Relaxed structures from a DFT study of the gas-phase silylation AlCl3 + SiHCl3 → Al(SiCl3)Cl2 + HCl

They can include metastable forms and fragments. Learned potentials proposed many of the starting structures.

A free molecule (3 Cl, 1 H and 1 Si atoms, singlet), relaxed in ωB97X-D3(BJ):
5
pbc="F F F"
Cl -1.263 -1.006 -1.163
Si 0.088 0.033 -0.068
H 1.2 0.455 -0.927
Cl -0.812 1.664 0.732
Cl 0.787 -1.145 1.425

The reactants' complex (1 Al, 6 Cl, 1 H and 1 Si atoms, singlet), relaxed in ωB97X-D3(BJ):
9
pbc="F F F"
Al -0.374 1.231 1.344
Cl 0.208 1.399 3.336
Cl -2.39 0.895 0.9
Cl 0.715 2.263 -0.12
Cl 0.509 -1.008 0.895
Si 0.286 -1.062 -1.193
H -0.718 -0.067 -1.559
Cl 2.092 -0.714 -1.996
Cl -0.327 -2.936 -1.608
